Relaxed structures from a DFT study of C on Sb's site in free-standing monolayer antimonene (buckled honeycomb)

They can include metastable forms and reference structures, such as a clean host or a free molecule. Learned potentials proposed many of the starting structures, and made any amorphous part.

A slab (CSb71, charge +2, net moment 1 μB), relaxed in r2SCAN+rVV10:
72
Lattice="24.4254 0 0 -12.2127 21.153 0 0 0 18" pbc="T T F"
Sb 6.166 3.56 8.123
Sb 16.311 0.002 8.227
Sb 0.212 0.124 8.211
Sb 3.84 0.122 8.214
Sb 2.024 3.267 8.214
Sb 10.176 3.534 8.177
Sb 14.244 3.534 8.196
Sb 18.306 3.544 8.207
Sb 22.305 3.571 8.152
Sb 0.032 7.014 8.162
Sb 4.017 7.002 8.152
Sb 8.147 7.05 8.163
Sb 12.21 7.051 8.212
Sb 16.278 7.055 8.229
Sb 20.333 7.059 8.199
Sb -2.024 10.571 8.209
Sb 2.034 10.578 8.203
Sb 6.087 10.567 8.189
Sb 10.179 10.573 8.18
Sb 14.247 10.573 8.225
Sb 18.312 10.576 8.205
Sb -4.076 14.127 8.218
Sb -0.002 14.113 8.221
Sb 4.083 14.115 8.218
Sb 8.151 14.134 8.209
Sb 12.22 14.085 8.198
Sb 16.278 14.084 8.204
Sb 14.244 17.534 8.158
Sb -2.044 17.64 8.229
Sb 2.042 17.648 8.233
Sb 6.126 17.648 8.236
Sb -6.126 17.682 8.182
Sb 10.2 17.697 8.191
Sb -4.149 21.137 8.179
Sb 8.213 21.145 8.197
Sb -0.026 21.151 8.218
C 2.025 1.17 8.713
Sb 4.075 4.598 9.75
Sb 6.006 1.237 9.765
Sb 10.101 1.179 9.814
Sb 14.236 1.175 9.84
Sb 18.374 1.182 9.835
Sb 22.478 1.239 9.782
Sb -0.023 4.611 9.758
Sb 8.148 4.71 9.821
Sb 12.194 4.679 9.839
Sb -2.02 8.178 9.811
Sb 2.027 8.204 9.82
Sb 6.069 8.167 9.787
Sb 10.147 8.222 9.827
Sb -4.081 11.745 9.833
Sb -0.003 11.745 9.849
Sb 4.062 11.743 9.842
Sb 8.133 11.742 9.815
Sb 12.183 11.736 9.844
Sb -6.145 15.313 9.824
Sb 10.206 15.317 9.821
Sb -8.237 18.833 9.77
Sb -4.102 18.809 9.85
Sb 12.305 18.844 9.78
Sb 16.26 4.683 9.856
Sb 20.316 4.719 9.856
Sb 14.227 8.213 9.864
Sb 18.312 8.228 9.855
Sb 16.281 11.739 9.855
Sb 14.24 15.228 9.856
Sb -2.045 15.278 9.862
Sb 2.033 15.275 9.857
Sb 6.109 15.279 9.863
Sb -0.014 18.802 9.87
Sb 4.075 18.804 9.877
Sb 8.166 18.815 9.866

A slab (CSb71, charge +1), relaxed in r2SCAN+rVV10:
72
Lattice="24.4254 0 0 -12.2127 21.153 0 0 0 18" pbc="T T F"
Sb 6.181 3.571 8.132
Sb 22.317 3.571 8.134
Sb 14.249 17.546 8.119
Sb 0.222 0.131 8.2
Sb 3.851 0.131 8.2
Sb 2.037 3.276 8.21
Sb 10.186 3.536 8.17
Sb 14.25 3.527 8.169
Sb 18.314 3.536 8.172
Sb 0.05 7.009 8.178
Sb 4.023 7.009 8.177
Sb 8.152 7.056 8.172
Sb 12.213 7.053 8.184
Sb 16.286 7.053 8.185
Sb 20.347 7.056 8.175
Sb -6.103 10.579 8.17
Sb -2.009 10.568 8.221
Sb 2.037 10.573 8.247
Sb 6.082 10.568 8.219
Sb 10.177 10.579 8.168
Sb 14.25 10.579 8.181
Sb -4.066 14.131 8.214
Sb 8.14 14.131 8.213
Sb 12.215 14.094 8.162
Sb 16.284 14.093 8.163
Sb -2.037 17.632 8.238
Sb 6.111 17.632 8.238
Sb -6.12 17.694 8.165
Sb 10.193 17.695 8.165
Sb -4.133 21.138 8.168
Sb -0.021 21.14 8.214
Sb 4.094 21.14 8.214
Sb 8.207 21.138 8.17
Sb 0.001 14.102 8.257
Sb 4.073 14.102 8.257
Sb 2.037 17.631 8.254
C 2.037 1.178 8.697
Sb 6.024 1.239 9.746
Sb 22.475 1.239 9.747
Sb -8.238 18.842 9.74
Sb 12.312 18.842 9.74
Sb 10.118 1.19 9.794
Sb 14.249 1.19 9.809
Sb 18.38 1.19 9.795
Sb -0.014 4.6 9.752
Sb 4.088 4.6 9.751
Sb 8.177 4.723 9.813
Sb 12.221 4.698 9.802
Sb 16.278 4.698 9.804
Sb 20.322 4.722 9.816
Sb -2.017 8.171 9.801
Sb 2.037 8.198 9.844
Sb 6.09 8.171 9.799
Sb 10.178 8.238 9.802
Sb 14.249 8.23 9.808
Sb 18.321 8.238 9.805
Sb -4.082 11.749 9.812
Sb 8.156 11.749 9.81
Sb 12.206 11.752 9.798
Sb 16.292 11.753 9.799
Sb 14.249 15.241 9.801
Sb -6.148 15.325 9.79
Sb 10.221 15.325 9.789
Sb -4.097 18.82 9.832
Sb 8.17 18.82 9.833
Sb -0.001 11.743 9.875
Sb 4.075 11.742 9.874
Sb -2.046 15.285 9.868
Sb 2.037 15.28 9.881
Sb 6.12 15.284 9.868
Sb -0.009 18.814 9.867
Sb 4.082 18.813 9.867

A slab (CSb71, net moment 1 μB), relaxed in r2SCAN+rVV10:
72
Lattice="24.4254 0 0 -12.2127 21.153 0 0 0 18" pbc="T T F"
Sb 0.225 0.133 8.114
Sb 3.849 0.134 8.112
Sb 2.036 3.267 8.109
Sb 6.143 3.542 8.168
Sb 10.181 3.53 8.247
Sb 22.356 3.543 8.179
Sb 0.05 6.975 8.222
Sb 4.022 6.976 8.214
Sb 8.151 7.043 8.219
Sb 20.35 7.042 8.235
Sb -2.017 10.553 8.239
Sb 2.037 10.557 8.241
Sb 6.091 10.554 8.227
Sb 10.184 10.572 8.215
Sb 14.252 10.574 8.243
Sb 18.319 10.571 8.227
Sb -4.077 14.129 8.236
Sb -0.002 14.102 8.248
Sb 4.078 14.102 8.245
Sb 8.155 14.131 8.229
Sb 12.222 14.102 8.202
Sb 16.281 14.101 8.205
Sb 14.251 17.595 8.15
Sb -6.14 17.713 8.221
Sb 10.216 17.714 8.222
Sb -4.156 21.15 8.244
Sb 8.231 21.15 8.247
Sb 12.189 0.001 8.278
Sb 16.313 0.001 8.28
Sb 14.252 3.529 8.268
Sb 18.322 3.531 8.256
Sb 12.216 7.046 8.263
Sb 16.288 7.046 8.271
Sb -2.048 17.642 8.262
Sb 2.038 17.639 8.268
Sb 6.124 17.644 8.262
C 2.038 1.176 8.715
Sb 5.955 1.211 9.788
Sb 22.546 1.208 9.793
Sb 0.051 4.557 9.781
Sb 4.026 4.559 9.773
Sb -2.001 8.168 9.836
Sb 6.079 8.168 9.822
Sb -4.071 11.753 9.839
Sb 8.147 11.751 9.827
Sb 12.206 11.764 9.84
Sb 16.294 11.765 9.846
Sb -6.144 15.332 9.823
Sb 10.22 15.33 9.82
Sb 14.251 15.283 9.822
Sb -8.245 18.913 9.772
Sb 12.322 18.913 9.773
Sb 10.109 1.182 9.864
Sb 14.25 1.178 9.886
Sb 18.392 1.18 9.868
Sb 8.134 4.703 9.85
Sb 12.209 4.695 9.885
Sb 16.29 4.694 9.891
Sb 20.366 4.7 9.864
Sb 2.039 8.197 9.857
Sb 10.165 8.235 9.854
Sb 14.249 8.234 9.88
Sb 18.335 8.235 9.868
Sb 0.005 11.742 9.862
Sb 4.073 11.741 9.856
Sb -2.041 15.281 9.868
Sb 2.039 15.273 9.867
Sb 6.119 15.279 9.864
Sb -4.099 18.815 9.876
Sb -0.008 18.802 9.891
Sb 4.084 18.801 9.891
Sb 8.174 18.814 9.877

A slab (CSb71, charge +1), relaxed in HSE06:
72
Lattice="24.4802 0 0 -12.2401 21.2005 0 0 0 18" pbc="T T F"
Sb 10.203 3.531 8.138
Sb 14.284 3.517 8.143
Sb 6.187 3.573 8.113
Sb -4.077 7.059 8.143
Sb 8.157 7.067 8.129
Sb 12.233 7.058 8.099
Sb 16.328 7.055 8.106
Sb -6.106 10.6 8.087
Sb 10.184 10.606 8.104
Sb 14.277 10.603 8.073
Sb -8.16 14.135 8.085
Sb 12.231 14.138 8.109
Sb 14.274 17.596 8.093
Sb -6.133 17.743 8.141
Sb 0.225 0.136 8.231
Sb 3.848 0.138 8.2
Sb 2.037 3.271 8.217
Sb 18.362 3.527 8.175
Sb 22.37 3.569 8.15
Sb 0.054 7.017 8.186
Sb 4.025 7.02 8.181
Sb -2.002 10.589 8.203
Sb 6.085 10.594 8.223
Sb -4.065 14.167 8.18
Sb 8.146 14.171 8.229
Sb 10.207 17.744 8.196
Sb -4.146 21.183 8.169
Sb -0.018 21.178 8.237
Sb 8.226 21.179 8.228
Sb 2.043 10.596 8.273
Sb 0.01 14.137 8.288
Sb 4.08 14.139 8.313
Sb -2.036 17.673 8.256
Sb 2.047 17.668 8.32
Sb 6.124 17.674 8.312
Sb 4.108 21.176 8.266
C 2.039 1.179 8.707
Sb 6.034 1.246 9.728
Sb 4.101 4.602 9.736
Sb 12.246 4.719 9.736
Sb 10.208 8.254 9.718
Sb 14.279 8.252 9.693
Sb 18.351 8.261 9.72
Sb -4.105 11.77 9.75
Sb 12.242 11.769 9.7
Sb 16.323 11.772 9.685
Sb 14.286 15.264 9.732
Sb -6.171 15.35 9.726
Sb -8.26 18.88 9.709
Sb 12.353 18.878 9.74
Sb 10.135 1.201 9.778
Sb 14.275 1.206 9.815
Sb 18.42 1.203 9.825
Sb 22.533 1.249 9.774
Sb -0.012 4.606 9.752
Sb 8.197 4.735 9.767
Sb 16.307 4.722 9.753
Sb 20.363 4.741 9.802
Sb -2.03 8.188 9.774
Sb 2.041 8.208 9.846
Sb 6.112 8.181 9.774
Sb 8.186 11.763 9.781
Sb 10.258 15.346 9.774
Sb -4.118 18.86 9.819
Sb -0.012 11.761 9.876
Sb 4.088 11.758 9.893
Sb -2.066 15.312 9.861
Sb 2.035 15.308 9.927
Sb 6.142 15.308 9.91
Sb -0.02 18.858 9.895
Sb 4.089 18.858 9.927
Sb 8.2 18.86 9.884

A slab (CSb71, net moment 1 μB), relaxed in HSE06:
72
Lattice="24.4802 0 0 -12.2401 21.2005 0 0 0 18" pbc="T T F"
Sb 0.236 0.13 8.087
Sb 3.845 0.13 8.087
Sb 2.041 3.263 8.091
Sb 6.148 3.554 8.133
Sb 22.413 3.553 8.13
Sb 10.196 3.539 8.186
Sb 14.28 3.535 8.191
Sb 18.364 3.538 8.183
Sb 0.056 6.997 8.232
Sb 4.026 6.997 8.235
Sb -4.08 7.068 8.207
Sb 8.16 7.069 8.213
Sb 12.236 7.071 8.226
Sb 16.323 7.071 8.223
Sb -6.12 10.605 8.239
Sb 10.2 10.605 8.243
Sb 12.245 14.134 8.238
Sb 16.315 14.134 8.236
Sb 14.28 17.628 8.16
Sb -6.159 17.745 8.232
Sb 10.239 17.745 8.233
Sb -4.172 21.187 8.205
Sb -0.028 21.187 8.231
Sb 4.108 21.187 8.231
Sb 8.252 21.187 8.204
Sb -2.018 10.584 8.279
Sb 2.041 10.585 8.304
Sb 6.099 10.583 8.284
Sb 14.28 10.609 8.25
Sb -0.003 14.129 8.31
Sb 4.083 14.129 8.312
Sb -4.087 14.16 8.28
Sb 8.167 14.16 8.283
Sb -2.056 17.67 8.278
Sb 2.04 17.663 8.287
Sb 6.136 17.669 8.279
C 2.04 1.176 8.689
Sb 5.966 1.214 9.734
Sb 22.594 1.215 9.732
Sb 0.044 4.553 9.745
Sb 4.035 4.553 9.748
Sb 10.131 1.188 9.794
Sb 14.28 1.187 9.807
Sb 18.43 1.189 9.793
Sb 8.156 4.702 9.798
Sb 12.237 4.697 9.807
Sb 16.324 4.697 9.805
Sb 20.405 4.703 9.794
Sb -2.015 8.173 9.83
Sb 6.095 8.173 9.835
Sb 10.192 8.24 9.837
Sb 14.281 8.238 9.838
Sb 18.369 8.24 9.831
Sb 14.281 15.323 9.837
Sb -6.163 15.372 9.841
Sb 10.244 15.372 9.844
Sb -8.268 18.967 9.755
Sb 12.349 18.967 9.756
Sb 2.04 8.201 9.881
Sb -4.088 11.772 9.861
Sb -0.001 11.763 9.911
Sb 4.081 11.764 9.913
Sb 8.168 11.773 9.866
Sb 12.235 11.784 9.855
Sb 16.326 11.784 9.853
Sb -2.052 15.323 9.901
Sb 2.04 15.317 9.911
Sb 6.132 15.323 9.904
Sb -4.112 18.87 9.859
Sb -0.011 18.859 9.874
Sb 4.091 18.859 9.874
Sb 8.192 18.871 9.859

A slab (CSb71, charge -1), relaxed in r2SCAN+rVV10:
72
Lattice="24.4254 0 0 -12.2127 21.153 0 0 0 18" pbc="T T F"
Sb 0.257 0.143 8.014
Sb 3.823 0.143 8.012
Sb 2.04 3.234 8.016
Sb 6.133 3.539 8.178
Sb 22.373 3.538 8.177
Sb 14.252 17.599 8.181
Sb 8.053 0 8.281
Sb 10.182 3.529 8.312
Sb 18.323 3.527 8.309
Sb -4.069 7.048 8.309
Sb 0.053 6.97 8.285
Sb 4.029 6.971 8.288
Sb 8.149 7.049 8.317
Sb -6.104 10.573 8.348
Sb -8.141 14.098 8.309
Sb 12.219 14.098 8.316
Sb -6.149 17.707 8.28
Sb 10.229 17.707 8.29
Sb 8.24 21.151 8.285
Sb 12.195 -0.002 8.357
Sb 14.252 3.527 8.351
Sb 12.213 7.048 8.37
Sb 16.29 7.048 8.366
Sb -2.019 10.556 8.357
Sb 2.041 10.556 8.359
Sb 6.1 10.556 8.367
Sb 10.183 10.574 8.359
Sb 14.251 10.578 8.368
Sb -4.077 14.12 8.354
Sb 0.001 14.098 8.373
Sb 4.082 14.098 8.379
Sb 8.158 14.12 8.367
Sb -2.047 17.636 8.352
Sb 2.041 17.631 8.374
Sb 6.129 17.635 8.36
Sb 4.099 21.15 8.359
C 2.04 1.174 8.555
Sb 5.919 1.198 9.778
Sb 22.587 1.198 9.78
Sb 0.079 4.522 9.782
Sb 4.001 4.522 9.783
Sb -8.253 18.955 9.78
Sb 12.335 18.956 9.784
Sb 10.09 1.175 9.916
Sb 18.415 1.176 9.918
Sb 8.105 4.674 9.894
Sb 20.4 4.676 9.89
Sb -1.987 8.145 9.917
Sb 6.066 8.144 9.925
Sb 2.039 8.172 9.935
Sb 14.254 15.322 9.894
Sb -6.148 15.354 9.914
Sb 10.23 15.355 9.925
Sb -4.113 18.828 9.927
Sb 8.193 18.83 9.935
Sb 14.253 1.174 9.963
Sb 12.202 4.681 9.964
Sb 16.305 4.682 9.962
Sb 10.159 8.218 9.969
Sb 14.254 8.224 9.985
Sb 18.347 8.219 9.96
Sb 0.007 11.735 9.978
Sb 4.071 11.735 9.984
Sb -4.067 11.75 9.959
Sb 8.147 11.75 9.973
Sb 12.212 11.773 9.968
Sb 16.296 11.773 9.961
Sb -2.044 15.287 9.975
Sb 2.039 15.276 9.988
Sb 6.123 15.288 9.985
Sb -0.012 18.806 9.976
Sb 4.091 18.806 9.98

A slab (CSb71, charge -1), relaxed in HSE06:
72
Lattice="24.4802 0 0 -12.2401 21.2005 0 0 0 18" pbc="T T F"
Sb 0.259 0.152 7.976
Sb 3.822 0.152 7.977
Sb 2.04 3.234 7.973
Sb 6.152 3.549 8.17
Sb 22.41 3.549 8.171
Sb 14.281 17.635 8.16
Sb 8.069 0.005 8.276
Sb 20.492 0.006 8.275
Sb 10.206 3.543 8.342
Sb 18.356 3.544 8.342
Sb 0.043 6.983 8.26
Sb 4.037 6.983 8.258
Sb 8.173 7.062 8.327
Sb 20.388 7.063 8.33
Sb -2.035 10.576 8.339
Sb 2.04 10.578 8.312
Sb 6.115 10.576 8.335
Sb -0.008 14.131 8.329
Sb 4.088 14.131 8.327
Sb 12.248 14.125 8.318
Sb 16.314 14.125 8.32
Sb -4.097 14.151 8.341
Sb 8.178 14.151 8.337
Sb -6.168 17.748 8.265
Sb -2.059 17.681 8.329
Sb 2.04 17.68 8.341
Sb 6.139 17.682 8.326
Sb 10.249 17.748 8.262
Sb 12.218 0.009 8.363
Sb 16.343 0.009 8.362
Sb 14.281 3.544 8.396
Sb 12.242 7.064 8.421
Sb 16.32 7.065 8.422
Sb 10.211 10.593 8.371
Sb 14.281 10.597 8.41
Sb 18.351 10.593 8.374
C 2.041 1.178 8.496
Sb 5.918 1.199 9.748
Sb 22.643 1.199 9.748
Sb 0.085 4.528 9.74
Sb 3.996 4.528 9.739
Sb -8.279 19.008 9.739
Sb 12.36 19.008 9.737
Sb 10.105 1.172 9.915
Sb 18.456 1.172 9.914
Sb 8.11 4.686 9.895
Sb 20.451 4.685 9.896
Sb -1.986 8.168 9.895
Sb 2.041 8.193 9.884
Sb 6.067 8.168 9.892
Sb -4.072 11.783 9.944
Sb 0.009 11.765 9.925
Sb 4.072 11.765 9.922
Sb 8.152 11.783 9.94
Sb -2.047 15.323 9.932
Sb 2.041 15.309 9.926
Sb 6.128 15.323 9.928
Sb -6.163 15.394 9.894
Sb 10.243 15.394 9.89
Sb 14.28 15.366 9.879
Sb -0.015 18.842 9.944
Sb 4.096 18.842 9.943
Sb -4.127 18.87 9.899
Sb 8.208 18.869 9.897
Sb 14.281 1.169 9.969
Sb 12.221 4.69 9.999
Sb 16.34 4.69 10
Sb 10.169 8.243 9.984
Sb 14.28 8.248 10.027
Sb 18.391 8.243 9.987
Sb 12.229 11.807 9.977
Sb 16.331 11.807 9.979

A slab (CSb71, charge -2, net moment 1 μB), relaxed in r2SCAN+rVV10:
72
Lattice="24.4254 0 0 -12.2127 21.153 0 0 0 18" pbc="T T F"
Sb 0.25 0.147 7.993
Sb 3.826 0.146 7.988
Sb 2.037 3.233 7.979
Sb 6.137 3.535 8.199
Sb 22.365 3.534 8.19
Sb 14.249 17.599 8.184
Sb 8.034 -0.002 8.292
Sb 12.169 0.008 8.308
Sb 16.338 0.002 8.321
Sb 20.456 0 8.298
Sb 10.176 3.531 8.334
Sb 14.247 3.546 8.331
Sb 18.328 3.528 8.337
Sb 0.054 6.964 8.25
Sb 4.022 6.962 8.252
Sb 8.154 7.034 8.317
Sb 20.352 7.033 8.304
Sb -2.005 10.533 8.258
Sb 2.032 10.541 8.277
Sb 6.088 10.54 8.259
Sb 10.209 10.556 8.303
Sb 18.296 10.561 8.278
Sb -4.095 14.141 8.253
Sb -0.003 14.102 8.29
Sb 4.08 14.104 8.289
Sb 8.164 14.14 8.267
Sb 12.228 14.1 8.303
Sb 16.273 14.1 8.287
Sb 2.04 17.643 8.319
Sb -6.155 17.729 8.264
Sb -2.067 17.654 8.304
Sb 6.138 17.659 8.314
Sb 10.226 17.72 8.272
Sb 16.274 7.049 8.382
Sb 12.222 7.055 8.395
Sb 14.243 10.558 8.373
C 2.038 1.174 8.532
Sb 5.887 1.183 9.782
Sb 22.616 1.192 9.781
Sb 0.101 4.51 9.755
Sb 3.976 4.518 9.762
Sb -4.067 11.758 9.838
Sb -8.256 18.981 9.765
Sb 12.331 18.973 9.77
Sb 10.107 1.163 9.914
Sb 14.244 1.171 9.901
Sb 18.399 1.16 9.926
Sb 8.1 4.677 9.914
Sb 20.404 4.681 9.907
Sb -1.979 8.172 9.87
Sb 2.036 8.184 9.89
Sb 6.056 8.173 9.872
Sb 18.352 8.244 9.937
Sb -0.005 11.73 9.885
Sb 4.083 11.734 9.882
Sb 8.131 11.758 9.853
Sb 12.19 11.767 9.947
Sb 16.321 11.772 9.93
Sb -6.131 15.337 9.866
Sb -2.058 15.276 9.888
Sb 2.037 15.272 9.904
Sb 6.129 15.272 9.898
Sb 10.204 15.342 9.878
Sb 14.255 15.319 9.887
Sb -4.114 18.82 9.923
Sb -0.015 18.814 9.919
Sb 4.089 18.814 9.932
Sb 8.186 18.822 9.931
Sb 12.212 4.663 9.976
Sb 16.289 4.672 9.97
Sb 10.151 8.242 9.96
Sb 14.252 8.229 10.021

A slab (CSb71, charge +1), relaxed in rev-vdW-DF2:
72
Lattice="24.5874 0 0 -12.2937 21.2933 0 0 0 18" pbc="T T F"
Sb 0.22 0.126 8.148
Sb 3.878 0.126 8.148
Sb 2.049 3.294 8.145
Sb 6.231 3.597 8.09
Sb 22.454 3.597 8.091
Sb 0.047 7.057 8.147
Sb 4.05 7.057 8.146
Sb 14.343 17.647 8.101
Sb 14.343 3.55 8.177
Sb 10.257 3.558 8.164
Sb 18.429 3.558 8.166
Sb 8.21 7.104 8.163
Sb 12.295 7.099 8.197
Sb 16.391 7.099 8.198
Sb 20.475 7.104 8.165
Sb -6.148 10.648 8.18
Sb -2.024 10.639 8.217
Sb 2.049 10.646 8.239
Sb 6.122 10.639 8.216
Sb 10.246 10.648 8.179
Sb 14.343 10.647 8.202
Sb -4.094 14.224 8.222
Sb 8.192 14.224 8.222
Sb 12.297 14.182 8.174
Sb 16.389 14.182 8.174
Sb -2.051 17.746 8.245
Sb 6.148 17.746 8.245
Sb -6.159 17.806 8.157
Sb 10.257 17.807 8.157
Sb -4.158 21.272 8.152
Sb -0.021 21.276 8.219
Sb 4.119 21.276 8.22
Sb 8.255 21.272 8.153
Sb -0.002 14.196 8.265
Sb 4.1 14.196 8.265
Sb 2.049 17.747 8.267
C 2.049 1.183 8.636
Sb 6.057 1.254 9.726
Sb 22.628 1.254 9.727
Sb -0.016 4.621 9.723
Sb 4.114 4.621 9.723
Sb -8.301 18.972 9.732
Sb 12.398 18.972 9.732
Sb 10.178 1.197 9.807
Sb 14.343 1.196 9.834
Sb 18.507 1.197 9.808
Sb 8.224 4.749 9.816
Sb 12.298 4.724 9.829
Sb 16.387 4.724 9.83
Sb 20.461 4.749 9.818
Sb -2.026 8.216 9.804
Sb 2.049 8.243 9.838
Sb 6.124 8.216 9.803
Sb 10.239 8.288 9.829
Sb 14.342 8.28 9.846
Sb 18.446 8.288 9.831
Sb -4.108 11.823 9.836
Sb 8.205 11.823 9.834
Sb 12.284 11.83 9.835
Sb 16.401 11.83 9.836
Sb 14.342 15.346 9.828
Sb -6.191 15.43 9.813
Sb 10.289 15.43 9.813
Sb -4.13 18.948 9.847
Sb 8.228 18.948 9.847
Sb -0.001 11.814 9.893
Sb 4.099 11.814 9.893
Sb -2.062 15.385 9.898
Sb 2.049 15.379 9.91
Sb 6.16 15.384 9.897
Sb -0.012 18.938 9.897
Sb 4.11 18.938 9.897

A slab (CSb71, net moment 1 μB), relaxed in rev-vdW-DF2:
72
Lattice="24.5874 0 0 -12.2937 21.2933 0 0 0 18" pbc="T T F"
Sb 0.227 0.132 8.077
Sb 3.873 0.131 8.067
Sb 2.048 3.285 8.078
Sb 6.187 3.572 8.144
Sb 22.497 3.572 8.147
Sb 14.342 17.698 8.139
Sb 10.247 3.554 8.236
Sb 18.437 3.554 8.237
Sb 0.051 7.028 8.227
Sb 4.046 7.027 8.227
Sb 8.202 7.095 8.231
Sb 20.483 7.096 8.232
Sb 10.247 10.644 8.247
Sb 18.438 10.644 8.248
Sb 12.297 14.191 8.226
Sb 16.388 14.19 8.226
Sb -6.18 17.824 8.223
Sb 10.278 17.825 8.227
Sb -4.182 21.283 8.228
Sb 8.28 21.283 8.232
Sb 14.342 3.551 8.258
Sb 12.293 7.095 8.271
Sb 16.392 7.096 8.272
Sb -2.03 10.627 8.27
Sb 2.049 10.631 8.282
Sb 6.128 10.627 8.27
Sb 14.342 10.647 8.266
Sb -4.104 14.221 8.269
Sb -0.003 14.194 8.295
Sb 4.101 14.194 8.295
Sb 8.202 14.222 8.27
Sb 2.049 17.749 8.3
Sb -2.061 17.753 8.286
Sb 6.16 17.753 8.288
Sb -0.026 21.287 8.279
Sb 4.123 21.287 8.28
C 2.052 1.18 8.644
Sb 5.987 1.222 9.774
Sb 22.695 1.223 9.779
Sb 0.043 4.577 9.778
Sb 4.055 4.575 9.777
Sb -8.31 19.045 9.77
Sb 12.409 19.043 9.775
Sb 10.169 1.19 9.872
Sb 14.342 1.188 9.9
Sb 18.515 1.19 9.873
Sb 8.185 4.726 9.861
Sb 12.287 4.72 9.899
Sb 16.397 4.72 9.9
Sb 20.499 4.727 9.863
Sb -2.018 8.213 9.866
Sb 2.049 8.241 9.899
Sb 6.116 8.212 9.865
Sb 10.231 8.283 9.893
Sb 14.342 8.282 9.91
Sb 18.454 8.283 9.894
Sb -4.103 11.827 9.888
Sb 0.001 11.816 9.924
Sb 4.097 11.816 9.924
Sb 8.201 11.827 9.888
Sb 12.286 11.841 9.889
Sb 16.399 11.841 9.889
Sb -6.192 15.439 9.862
Sb -2.061 15.385 9.925
Sb 2.049 15.377 9.933
Sb 6.158 15.385 9.926
Sb 10.29 15.438 9.864
Sb 14.343 15.39 9.854
Sb -4.133 18.946 9.899
Sb -0.013 18.932 9.931
Sb 4.11 18.932 9.932
Sb 8.231 18.946 9.903

A slab (CSb71, charge -1), relaxed in rev-vdW-DF2:
72
Lattice="24.5874 0 0 -12.2937 21.2933 0 0 0 18" pbc="T T F"
Sb 0.24 0.141 7.947
Sb 3.852 0.141 7.939
Sb 2.045 3.271 7.949
Sb 6.182 3.573 8.139
Sb 22.501 3.572 8.15
Sb 14.341 17.702 8.141
Sb 8.113 0 8.264
Sb 10.254 3.557 8.329
Sb 18.433 3.555 8.337
Sb 0.044 7.027 8.279
Sb 4.054 7.029 8.277
Sb 8.205 7.104 8.335
Sb 20.48 7.101 8.337
Sb 12.293 14.185 8.334
Sb 16.389 14.183 8.327
Sb -6.188 17.817 8.264
Sb -2.061 17.752 8.347
Sb 10.285 17.818 8.278
Sb 8.279 21.291 8.279
Sb 12.278 0.004 8.373
Sb 16.412 0.003 8.379
C 2.047 1.185 8.419
Sb 14.344 3.555 8.395
Sb 12.292 7.098 8.422
Sb 16.392 7.097 8.422
Sb -2.041 10.628 8.377
Sb 2.05 10.631 8.359
Sb 6.14 10.63 8.383
Sb 10.248 10.644 8.399
Sb 14.341 10.647 8.42
Sb 18.436 10.641 8.392
Sb -4.109 14.208 8.37
Sb -0.004 14.19 8.371
Sb 4.106 14.192 8.378
Sb 8.207 14.21 8.383
Sb 2.052 17.751 8.372
Sb 6.163 17.752 8.361
Sb 5.945 1.212 9.748
Sb 22.74 1.213 9.763
Sb 0.074 4.544 9.765
Sb 4.024 4.543 9.758
Sb -8.32 19.087 9.751
Sb 12.421 19.088 9.759
Sb 10.146 1.181 9.941
Sb 8.142 4.7 9.911
Sb 20.542 4.701 9.92
Sb 2.05 8.227 9.95
Sb 14.344 15.439 9.911
Sb -6.194 15.465 9.939
Sb -4.145 18.955 9.933
Sb 14.343 1.178 10.012
Sb 18.539 1.181 9.953
Sb 12.272 4.709 10.025
Sb 16.413 4.71 10.029
Sb -1.998 8.197 9.952
Sb 6.096 8.196 9.952
Sb 10.214 8.273 10.029
Sb 18.47 8.274 10.027
Sb -4.094 11.832 10.009
Sb 0.007 11.817 10.003
Sb 4.09 11.818 10.008
Sb 8.192 11.832 10.019
Sb 12.285 11.86 10.028
Sb 16.401 11.86 10.022
Sb -2.057 15.392 9.995
Sb 2.048 15.379 10.002
Sb 6.154 15.392 10.009
Sb 10.294 15.465 9.952
Sb -0.015 18.927 9.997
Sb 4.113 18.927 10.005
Sb 8.245 18.955 9.951
Sb 14.342 8.281 10.061
